Relaxed surfaces of MgF2 (P42/mnm)

Miller indices refer to the conventional cell with roughly a = 4.6 Å, c = 3.1 Å. A slab's termination, or an adsorbate's site, needn't be the most stable one. Unless it was free, the lattice is the bulk crystal's, which may come from another functional.

A (110) slab (12 F and 6 Mg atoms), relaxed in r2SCAN:
18
Lattice="3.0463 0 0 0 6.5361 0 0 0 23.4321" pbc="T T F"
F 0 0 7.171
Mg 1.523 0 8.305
F 1.523 2.038 8.335
F 1.523 4.498 8.335
Mg 0 3.268 8.522
F 0 0 9.726
F 0 3.268 10.44
Mg 0 0 11.716
F 1.523 1.303 11.716
Mg 1.523 3.268 11.716
F 1.523 5.233 11.716
F 0 3.268 12.993
F 0 0 13.706
Mg 0 3.268 14.91
Mg 1.523 0 15.127
F 1.523 2.038 15.097
F 1.523 4.498 15.097
F 0 0 16.261

A (110) slab with CO added as an adsorbate (1 C, 24 F, 12 Mg and 1 O atoms), relaxed in r2SCAN with the first 22 atoms held:
38
Lattice="6.0927 0 0 0 6.5361 0 0 0 23.4321" pbc="T T F"
F 0 0 5.921
F 3.046 0 5.921
Mg 1.523 0 7.055
Mg 4.57 0 7.055
F 1.523 2.038 7.085
F 4.57 2.038 7.085
F 1.523 4.498 7.085
F 4.57 4.498 7.085
Mg 0 3.268 7.272
Mg 3.046 3.268 7.272
F 0 0 8.476
F 3.046 0 8.476
F 0 3.268 9.19
F 3.046 3.268 9.19
Mg 0 0 10.466
Mg 3.046 0 10.466
F 1.523 1.303 10.466
F 4.57 1.303 10.466
Mg 1.523 3.268 10.466
Mg 4.57 3.268 10.466
F 1.523 5.233 10.466
F 4.57 5.233 10.466
F 3.046 3.288 11.719
F 0 3.275 11.768
F 0 6.518 12.46
F 3.046 6.503 12.454
Mg 3.046 3.284 13.617
Mg 0 3.247 13.726
F 1.56 2.023 13.778
F 4.532 2.023 13.778
Mg 1.528 0 13.858
Mg 4.564 0 13.857
F 1.531 4.504 13.867
F 4.561 4.504 13.867
F 3.046 0.017 15.018
F -0.001 0.076 15.016
C 6.086 2.909 16.121
O 6.079 2.678 17.217

A (110) slab with CO added as an adsorbate (1 C, 24 F, 12 Mg and 1 O atoms), relaxed in r2SCAN with the first 22 atoms held:
38
Lattice="6.0927 0 0 0 6.5361 0 0 0 23.4321" pbc="T T F"
F 0 0 5.921
F 3.046 0 5.921
Mg 1.523 0 7.055
Mg 4.57 0 7.055
F 1.523 2.038 7.085
F 4.57 2.038 7.085
F 1.523 4.498 7.085
F 4.57 4.498 7.085
Mg 0 3.268 7.272
Mg 3.046 3.268 7.272
F 0 0 8.476
F 3.046 0 8.476
F 0 3.268 9.19
F 3.046 3.268 9.19
Mg 0 0 10.466
Mg 3.046 0 10.466
F 1.523 1.303 10.466
F 4.57 1.303 10.466
Mg 1.523 3.268 10.466
Mg 4.57 3.268 10.466
F 1.523 5.233 10.466
F 4.57 5.233 10.466
F 3.046 3.278 11.726
F 0 3.274 11.761
F 0 6.524 12.459
F 3.047 6.519 12.456
Mg 3.047 3.272 13.629
Mg 0 3.261 13.706
F 1.543 2.028 13.805
F 4.55 2.028 13.804
F 1.533 4.501 13.855
F 4.56 4.502 13.854
Mg 1.526 6.535 13.864
Mg 4.567 6.535 13.864
F 0 0.032 15.016
F 3.046 0.016 15.018
O 0.002 3.061 16.002
C 0.019 2.689 17.069
